Relaxed structures: C2/m ZnV2O6(10-1) on Pnma Ca3SiO(100)

2 cells of ZnV2O6(10-1) on 1 of Ca3SiO(100), with [010] along [001]; the film is strained by +4.4% and −4.9% in the plane and +0.9% along its normal. The learned potential PET-MAD placed the film on the substrate, for up to three pairs of terminations. DFT then relaxed up to 6 Å on each side of the interface, with the rest of the substrate held and the rest of the film rigid, and the same atoms of each slab alone.

The interface (42 Ca, 86 O, 14 Si, 24 V and 12 Zn atoms), relaxed in r2SCAN+rVV10:
178
Lattice="6.652 0 0 0 9.3745 0 0 0 56" pbc="T T F"
Ca 5.628 0.009 7.121
Ca 0.983 4.698 7.106
Ca 3.203 2.325 8.274
O 2.995 4.676 8.27
Ca 3.449 6.996 8.278
O 3.622 9.363 8.288
Si 0.02 2.321 8.533
Si 6.605 7.003 8.53
Ca 5.02 4.564 9.85
Ca 1.603 9.251 9.791
Ca 1.727 4.808 10.143
Ca 4.888 0.121 10.181
Si 3.318 7.051 11.648
Ca 0.203 2.337 11.666
Si 3.336 2.372 11.674
O 6.641 4.684 11.683
Ca 6.446 7.028 11.668
O 0.016 9.372 11.681
Ca 5.033 0.155 13.345
Ca 5.033 4.532 13.345
Ca 1.707 4.842 13.257
Ca 1.707 9.219 13.257
Si 0.003 7.031 14.943
O 3.326 0 14.959
Ca 3.108 2.344 14.956
Si 6.649 2.344 14.976
O 3.326 4.687 14.959
Ca 3.544 7.031 14.962
Ca 1.619 4.842 16.573
Ca 1.619 9.219 16.573
Ca 4.945 0.155 16.662
Ca 4.945 4.532 16.662
O 0 0 18.275
Ca 0.218 2.344 18.272
Si 3.329 2.344 18.291
O 0 4.687 18.275
Si 3.323 7.031 18.259
Ca 6.434 7.031 18.278
Ca 1.707 4.842 19.889
Ca 1.707 9.219 19.889
Ca 5.033 0.155 19.977
Ca 5.033 4.532 19.977
O 3.326 0 21.591
Ca 3.108 2.344 21.588
Si 6.649 2.344 21.608
O 3.326 4.687 21.591
Si 0.003 7.031 21.575
Ca 3.544 7.031 21.594
Ca 1.619 4.842 23.205
Ca 1.619 9.219 23.205
Ca 4.945 0.155 23.294
Ca 4.945 4.532 23.294
Si 3.357 7.029 24.719
Si 3.305 2.348 24.797
O 0.012 4.69 24.829
O 0.018 9.361 24.844
Ca 0.099 2.314 24.914
Ca 6.528 7.056 24.864
Ca 1.841 9.274 26.523
Ca 5.099 4.748 26.633
Ca 1.832 4.787 26.569
Ca 5.062 9.249 27.002
Si 0.269 2.306 27.883
Si 0.233 7.015 27.891
O 3.459 4.629 28.063
O 3.216 0.142 28.303
Ca 3.475 2.432 28.553
Ca 3.469 6.276 29.493
Ca 1.444 9.248 29.704
Ca 0.151 4.717 29.763
O 3.638 2.707 30.873
O 4.918 5.134 30.906
O 2.027 4.834 31.063
O 0.134 2.909 31.204
O 2.05 7.515 31.299
O 4.826 7.702 31.571
O 1.954 0.942 31.745
V 1.947 3.016 31.704
V 5.146 2.754 31.847
O 5.248 1.013 32.216
Zn 3.617 9.258 32.218
V 1.859 6.173 32.294
V 5.075 6.197 32.271
O 0.12 5.845 32.6
Zn 0.384 0.519 32.712
O 3.488 5.773 32.992
O 1.915 3.328 33.297
O 5.068 3.495 33.317
O 0.186 8.596 34.098
O 3.425 8.654 34.058
O 1.77 6.454 34.349
O 5.173 6.466 34.417
O 0.173 1.766 34.921
O 3.486 1.803 35.018
V 0.147 6.147 35.079
V 3.473 6.141 35.055
Zn 1.824 3.171 35.29
Zn 5.14 3.171 35.273
O 0.165 4.494 35.421
V 0.154 0.177 35.502
V 3.475 0.194 35.471
O 3.459 4.524 35.478
O 1.816 9.227 36.107
O 5.138 9.215 36.082
O 0.151 6.994 36.501
O 3.477 6.994 36.501
O 1.814 2.789 37.21
O 5.14 2.789 37.21
O 0.151 0.601 37.591
O 3.477 0.601 37.591
O 1.815 5.29 38.096
O 5.141 5.29 38.096
V 1.813 0.275 38.216
V 5.139 0.275 38.216
Zn 0.153 6.684 38.407
Zn 3.479 6.684 38.407
V 1.814 3.714 38.598
V 5.14 3.714 38.598
O 1.814 8.072 38.713
O 5.14 8.072 38.713
O 0.152 3.388 39.223
O 3.478 3.388 39.223
O 1.814 1.199 39.603
O 5.14 1.199 39.603
O 0.151 6.368 40.313
O 3.477 6.368 40.313
O 1.814 4.181 40.694
O 5.14 4.181 40.694
O 0.152 8.869 41.199
O 3.478 8.869 41.199
V 0.15 3.855 41.319
V 3.476 3.855 41.319
Zn 1.816 0.889 41.51
Zn 5.142 0.889 41.51
V 0.151 7.293 41.701
V 3.477 7.293 41.701
O 0.151 2.277 41.816
O 3.477 2.277 41.816
O 1.815 6.968 42.326
O 5.141 6.968 42.326
O 0.151 4.779 42.706
O 3.477 4.779 42.706
O 1.814 0.574 43.416
O 5.14 0.574 43.416
O 0.151 7.713 43.84
O 3.477 7.713 43.84
O 1.815 3.057 44.456
O 5.141 3.057 44.456
V 1.814 7.346 44.454
V 5.139 7.346 44.454
Zn 0.151 4.386 44.66
Zn 3.477 4.386 44.66
V 1.813 1.426 44.849
V 5.139 1.426 44.849
O 1.814 5.744 44.892
O 5.14 5.744 44.892
O 0.15 1.052 45.437
O 3.476 1.052 45.437
O 1.817 8.212 45.868
O 5.143 8.212 45.868
O 0.152 4.246 46.651
O 3.478 4.246 46.651
O 1.812 1.744 46.983
O 5.138 1.744 46.983
V 0.148 1.44 47.664
V 3.474 1.44 47.664
Zn 1.813 7.918 47.8
Zn 5.139 7.918 47.8
O 0.155 6.595 47.985
O 3.481 6.595 47.985
V 0.152 4.878 48.165
V 3.478 4.878 48.165
O 0.146 9.181 48.209
O 3.473 9.181 48.209
O 1.814 4.69 48.842
O 5.14 4.69 48.842
O 0.151 2.453 48.908
O 3.477 2.453 48.908

The strained slab of C2/m ZnV2O6(10-1) alone (72 O, 24 V and 12 Zn atoms), relaxed in r2SCAN+rVV10:
108
Lattice="6.652 0 0 0 9.3745 0 0 0 32" pbc="T T F"
O 1.821 5.093 7.033
O 5.147 5.091 7.035
O 0.159 2.856 7.126
O 3.484 2.856 7.126
O 1.821 7.74 7.74
O 5.147 7.739 7.74
V 1.821 2.673 7.804
V 5.147 2.673 7.804
O 1.821 0.956 8.009
O 5.147 0.956 8.007
Zn 0.158 9.01 8.152
Zn 3.484 9.01 8.152
V 1.821 6.101 8.284
V 5.147 6.1 8.284
O 0.158 5.814 8.962
O 3.484 5.814 8.962
O 1.821 3.326 9.309
O 5.147 3.325 9.309
O 0.157 8.686 10.084
O 3.483 8.686 10.084
O 1.82 6.454 10.505
O 5.146 6.454 10.505
O 0.157 1.792 11.049
O 3.483 1.792 11.049
V 0.157 6.111 11.113
V 3.483 6.111 11.113
Zn 1.82 3.141 11.306
Zn 5.146 3.141 11.306
V 0.157 0.188 11.494
V 3.483 0.188 11.494
O 0.157 4.481 11.506
O 3.483 4.481 11.506
O 1.82 9.218 12.116
O 5.146 9.218 12.116
O 0.157 6.969 12.542
O 3.483 6.969 12.542
O 1.82 2.764 13.251
O 5.146 2.764 13.251
O 0.157 0.576 13.632
O 3.483 0.576 13.632
O 1.82 5.265 14.137
O 5.146 5.265 14.137
V 1.819 0.25 14.257
V 5.145 0.25 14.257
Zn 0.159 6.659 14.448
Zn 3.485 6.659 14.448
V 1.82 3.689 14.639
V 5.146 3.689 14.639
O 1.819 8.047 14.754
O 5.146 8.047 14.754
O 0.157 3.364 15.264
O 3.483 3.364 15.264
O 1.82 1.174 15.645
O 5.146 1.174 15.645
O 0.157 6.343 16.354
O 3.483 6.343 16.354
O 1.819 4.156 16.735
O 5.146 4.156 16.735
O 0.157 8.844 17.24
O 3.483 8.844 17.24
V 0.156 3.83 17.36
V 3.482 3.83 17.36
Zn 1.822 0.864 17.551
Zn 5.148 0.864 17.551
V 0.157 7.268 17.742
V 3.483 7.268 17.742
O 0.157 2.252 17.857
O 3.483 2.252 17.857
O 1.82 6.943 18.367
O 5.146 6.943 18.367
O 0.157 4.754 18.748
O 3.483 4.754 18.748
O 1.82 0.549 19.457
O 5.146 0.549 19.457
O 0.157 7.689 19.881
O 3.483 7.689 19.881
O 1.82 3.032 20.497
O 5.146 3.032 20.497
V 1.819 7.321 20.495
V 5.145 7.321 20.495
Zn 0.157 4.362 20.701
Zn 3.483 4.362 20.701
V 1.819 1.401 20.89
V 5.145 1.401 20.89
O 1.82 5.719 20.933
O 5.146 5.719 20.933
O 0.156 1.027 21.479
O 3.482 1.027 21.479
O 1.823 8.187 21.909
O 5.149 8.187 21.909
O 0.158 4.221 22.692
O 3.484 4.221 22.692
O 1.818 1.719 23.024
O 5.144 1.719 23.024
V 0.154 1.415 23.706
V 3.48 1.415 23.706
Zn 1.819 7.893 23.841
Zn 5.145 7.893 23.841
O 0.161 6.57 24.026
O 3.487 6.57 24.026
V 0.158 4.853 24.206
V 3.484 4.853 24.206
O 0.152 9.156 24.25
O 3.478 9.156 24.25
O 0.157 2.428 24.949
O 3.483 2.428 24.949
O 1.82 4.665 24.883
O 5.146 4.665 24.883

The interface (42 Ca, 86 O, 14 Si, 24 V and 12 Zn atoms), relaxed in r2SCAN+rVV10:
178
Lattice="6.652 0 0 0 9.3745 0 0 0 56" pbc="T T F"
Ca 5.477 0.033 7.089
Ca 5.481 4.658 7.089
Ca 3.089 2.345 8.216
O 3.501 0.025 8.295
O 3.502 4.664 8.294
Ca 3.345 7.03 8.33
Si 6.562 2.344 8.53
Si 6.503 7.036 8.475
Ca 1.514 4.781 9.744
Ca 1.516 9.281 9.743
Ca 4.82 0.141 10.173
Ca 4.82 4.543 10.173
O 6.646 0.004 11.649
O 6.646 4.683 11.649
Si 3.283 7.032 11.615
Ca 6.483 7.031 11.623
Ca 0.231 2.344 11.651
Si 3.294 2.345 11.688
Ca 1.707 4.842 13.229
Ca 1.707 9.219 13.229
Ca 5.033 0.155 13.318
Ca 5.033 4.532 13.318
O 3.326 0 14.932
Ca 3.108 2.344 14.929
Si 6.649 2.344 14.948
O 3.326 4.687 14.932
Si 0.003 7.031 14.915
Ca 3.544 7.031 14.935
Ca 1.619 4.842 16.546
Ca 1.619 9.219 16.546
Ca 4.945 0.155 16.634
Ca 4.945 4.532 16.634
O 0 0 18.248
Ca 0.218 2.344 18.245
O 0 4.687 18.248
Si 3.323 7.031 18.232
Si 3.329 2.344 18.264
Ca 6.434 7.031 18.251
Ca 1.707 4.842 19.862
Ca 1.707 9.219 19.862
Ca 5.033 0.155 19.95
Ca 5.033 4.532 19.95
Si 0.003 7.031 21.548
O 3.326 0 21.564
Ca 3.108 2.344 21.561
Si 6.649 2.344 21.581
O 3.326 4.687 21.564
Ca 3.544 7.031 21.567
Ca 1.619 4.842 23.178
Ca 1.619 9.219 23.178
Ca 4.945 0.155 23.267
Ca 4.945 4.532 23.267
Si 3.317 2.338 24.743
Si 3.338 7.032 24.734
O 0.004 0.005 24.809
O 6.651 4.68 24.806
Ca 6.524 7.036 24.85
Ca 0.117 2.334 24.867
Ca 1.824 4.693 26.425
Ca 1.813 0.009 26.623
Ca 5.081 0.02 26.692
Ca 5.068 4.658 26.75
Si 0.18 7.041 27.791
Si 0.09 2.316 27.922
O 3.246 4.634 28.098
O 3.423 0.002 28.177
Ca 3.584 2.347 28.723
Ca 3.507 7.054 28.71
Ca 1.101 4.787 29.543
Ca 0.354 9.177 29.929
O 2.683 5.977 30.597
O 4.255 3 30.985
O 5.933 5.032 31.114
O 1.331 3.126 31.156
O 5.668 7.886 31.425
O 2.118 8.34 31.525
O 6.28 1.188 31.744
V 6.072 3.239 31.683
V 2.842 2.921 32.026
V 2.471 6.726 32.077
V 5.813 6.417 32.256
Zn 4.747 0.248 32.434
O 2.977 1.255 32.505
Zn 1.238 0.418 32.608
O 0.979 6.115 32.696
O 4.061 6.301 32.808
O 5.96 3.543 33.275
O 2.801 3.847 33.384
O 0.79 8.921 34.225
O 4.328 8.925 34.169
O 5.894 6.722 34.279
O 2.518 6.897 34.517
O 0.934 2.146 35.02
O 4.271 2.14 35.065
V 0.893 6.537 35.087
V 4.202 6.56 35.053
Zn 2.573 3.576 35.323
Zn 5.898 3.556 35.305
O 0.894 4.88 35.433
O 4.25 4.923 35.436
V 4.236 0.549 35.546
V 0.895 0.572 35.577
O 2.565 0.2 36.13
O 5.886 0.225 36.19
O 0.895 7.34 36.537
O 4.221 7.34 36.537
O 2.558 3.135 37.247
O 5.884 3.135 37.247
O 0.894 0.947 37.628
O 4.22 0.947 37.628
O 2.558 5.636 38.133
O 5.884 5.636 38.133
V 2.557 0.621 38.252
V 5.883 0.621 38.252
Zn 0.897 7.03 38.443
Zn 4.223 7.03 38.443
V 2.558 4.06 38.635
V 5.884 4.06 38.635
O 2.557 8.418 38.75
O 5.883 8.418 38.75
O 0.895 3.735 39.26
O 4.221 3.735 39.26
O 2.558 1.545 39.64
O 5.884 1.545 39.64
O 0.895 6.715 40.35
O 4.221 6.715 40.35
O 2.557 4.527 40.731
O 5.883 4.527 40.731
O 0.895 9.215 41.236
O 4.221 9.215 41.236
V 0.894 4.201 41.355
V 4.22 4.201 41.355
Zn 2.56 1.235 41.546
Zn 5.886 1.235 41.546
V 0.895 7.64 41.738
V 4.221 7.64 41.738
O 0.894 2.623 41.853
O 4.22 2.623 41.853
O 2.558 7.314 42.363
O 5.884 7.314 42.363
O 0.895 5.125 42.743
O 4.221 5.125 42.743
O 2.558 0.92 43.453
O 5.884 0.92 43.453
O 0.895 8.06 43.876
O 4.221 8.06 43.876
O 2.558 3.403 44.493
O 5.884 3.403 44.493
V 2.557 7.692 44.491
V 5.883 7.692 44.491
Zn 0.894 4.733 44.697
Zn 4.221 4.733 44.697
V 2.556 1.773 44.885
V 5.882 1.773 44.885
O 2.558 6.09 44.928
O 5.884 6.09 44.928
O 0.894 1.398 45.474
O 4.22 1.398 45.474
O 2.56 8.558 45.904
O 5.886 8.558 45.904
O 0.896 4.592 46.687
O 4.221 4.592 46.687
O 2.556 2.09 47.019
O 5.882 2.09 47.019
V 0.892 1.786 47.701
V 4.218 1.786 47.701
Zn 2.557 8.264 47.836
Zn 5.883 8.264 47.836
O 0.899 6.941 48.021
O 4.225 6.941 48.021
O 0.89 0.153 48.246
O 4.216 0.153 48.246
V 0.896 5.224 48.201
V 4.222 5.224 48.201
O 0.895 2.799 48.944
O 4.221 2.799 48.944
O 2.558 5.036 48.878
O 5.884 5.036 48.878

The interface (42 Ca, 86 O, 14 Si, 24 V and 12 Zn atoms), relaxed in r2SCAN+rVV10:
178
Lattice="6.652 0 0 0 9.3745 0 0 0 56" pbc="T T F"
Ca 1.133 4.714 7.079
Ca 1.132 9.354 7.079
Ca 3.561 7.03 8.182
Ca 3.322 2.344 8.292
O 3.124 4.708 8.269
O 3.124 9.35 8.269
Si 0.129 2.345 8.485
Si 0.075 7.033 8.522
Ca 5.101 0.086 9.789
Ca 5.102 4.599 9.789
Ca 1.805 4.823 10.13
Ca 1.804 9.234 10.13
Ca 0.161 2.344 11.619
Si 3.381 2.345 11.626
O 0.014 4.689 11.649
O 0.014 9.372 11.649
Si 3.365 7.034 11.657
Ca 6.421 7.03 11.654
Ca 1.707 4.842 13.23
Ca 1.707 9.219 13.23
Ca 5.033 0.155 13.318
Ca 5.033 4.532 13.318
O 3.326 0 14.932
Ca 3.108 2.344 14.929
Si 6.649 2.344 14.948
O 3.326 4.687 14.932
Si 0.003 7.031 14.916
Ca 3.544 7.031 14.935
Ca 1.619 4.842 16.546
Ca 1.619 9.219 16.546
Ca 4.945 0.155 16.634
Ca 4.945 4.532 16.634
O 0 0 18.248
Ca 0.218 2.344 18.245
O 0 4.687 18.248
Si 3.323 7.031 18.232
Si 3.329 2.344 18.264
Ca 6.434 7.031 18.251
Ca 1.707 4.842 19.862
Ca 1.707 9.219 19.862
Ca 5.033 0.155 19.951
Ca 5.033 4.532 19.951
Si 0.003 7.031 21.548
O 3.326 0 21.564
Ca 3.108 2.344 21.561
Si 6.649 2.344 21.581
O 3.326 4.687 21.564
Ca 3.544 7.031 21.567
Ca 1.619 4.842 23.178
Ca 1.619 9.219 23.178
Ca 4.945 0.155 23.267
Ca 4.945 4.532 23.267
Si 3.288 2.341 24.749
Si 3.308 7.028 24.732
Ca 0.129 2.35 24.847
O 6.63 4.695 24.808
O 6.638 9.366 24.802
Ca 6.541 7.021 24.872
Ca 4.869 0.006 26.47
Ca 1.614 4.704 26.654
Ca 4.876 4.695 26.672
Ca 1.628 9.351 26.704
Si 6.529 2.356 27.795
Si 6.606 7.009 27.923
O 3.416 9.331 28.101
O 3.235 4.687 28.18
Ca 3.159 2.347 28.727
Ca 3.085 7.048 28.725
Ca 5.659 0.114 29.574
Ca 6.427 4.491 29.941
O 4.064 1.306 30.602
O 2.508 7.692 30.998
O 0.839 0.352 31.126
O 5.44 7.827 31.183
O 1.109 3.205 31.432
O 4.655 3.664 31.537
V 0.695 7.937 31.703
O 0.49 5.885 31.757
V 3.922 7.615 32.039
V 4.291 2.051 32.083
V 0.953 1.739 32.268
Zn 2.022 4.943 32.447
O 3.79 5.95 32.522
Zn 5.531 5.116 32.617
O 5.783 1.431 32.691
O 2.705 1.627 32.826
O 0.807 8.244 33.293
O 3.956 8.541 33.397
O 2.435 4.245 34.184
O 5.974 4.247 34.238
O 0.867 2.043 34.288
O 4.25 2.22 34.529
O 5.829 6.845 35.033
V 2.562 1.886 35.063
V 5.871 1.86 35.102
O 2.493 6.837 35.079
Zn 0.866 8.255 35.32
Zn 4.191 8.275 35.336
O 2.514 0.25 35.449
O 5.868 0.203 35.448
V 2.527 5.247 35.56
V 5.868 5.271 35.589
O 4.198 4.898 36.143
O 0.876 4.924 36.203
O 2.543 2.665 36.55
O 5.87 2.665 36.55
O 0.881 7.834 37.26
O 4.207 7.834 37.26
O 2.543 5.646 37.641
O 5.869 5.646 37.641
O 0.881 0.961 38.146
O 4.207 0.961 38.146
V 0.879 5.321 38.266
V 4.205 5.321 38.266
Zn 2.545 2.355 38.457
Zn 5.871 2.355 38.457
V 0.88 8.759 38.648
V 4.206 8.759 38.648
O 0.88 3.743 38.763
O 4.206 3.743 38.763
O 2.544 8.434 39.273
O 5.87 8.434 39.273
O 0.88 6.245 39.653
O 4.207 6.245 39.653
O 2.544 2.039 40.363
O 5.87 2.039 40.363
O 0.88 9.226 40.744
O 4.206 9.226 40.744
O 2.544 4.54 41.249
O 5.87 4.54 41.249
V 2.542 8.9 41.369
V 5.868 8.9 41.369
Zn 0.882 5.935 41.56
Zn 4.208 5.935 41.56
V 2.543 2.964 41.751
V 5.869 2.964 41.751
O 2.543 7.323 41.866
O 5.869 7.323 41.866
O 0.881 2.639 42.376
O 4.207 2.639 42.376
O 2.543 0.45 42.756
O 5.87 0.45 42.756
O 0.881 5.619 43.466
O 4.207 5.619 43.466
O 2.543 3.385 43.89
O 5.869 3.385 43.89
V 0.88 3.017 44.504
V 4.206 3.017 44.504
O 0.881 8.102 44.506
O 4.207 8.102 44.506
Zn 2.543 0.058 44.71
Zn 5.869 0.058 44.71
O 0.88 1.415 44.941
O 4.206 1.415 44.941
V 0.879 6.472 44.899
V 4.205 6.472 44.899
O 2.542 6.097 45.487
O 5.868 6.097 45.487
O 0.883 3.883 45.917
O 4.209 3.883 45.917
O 2.544 9.291 46.701
O 5.87 9.291 46.701
O 0.878 6.789 47.033
O 4.204 6.789 47.033
V 2.54 6.485 47.714
V 5.866 6.485 47.714
Zn 0.879 3.589 47.85
Zn 4.205 3.589 47.85
O 2.547 2.266 48.035
O 5.873 2.266 48.035
V 2.545 0.549 48.214
V 5.871 0.549 48.214
O 2.539 4.852 48.259
O 5.865 4.852 48.259
O 0.88 0.361 48.892
O 4.206 0.361 48.892
O 2.543 7.499 48.957
O 5.869 7.499 48.957
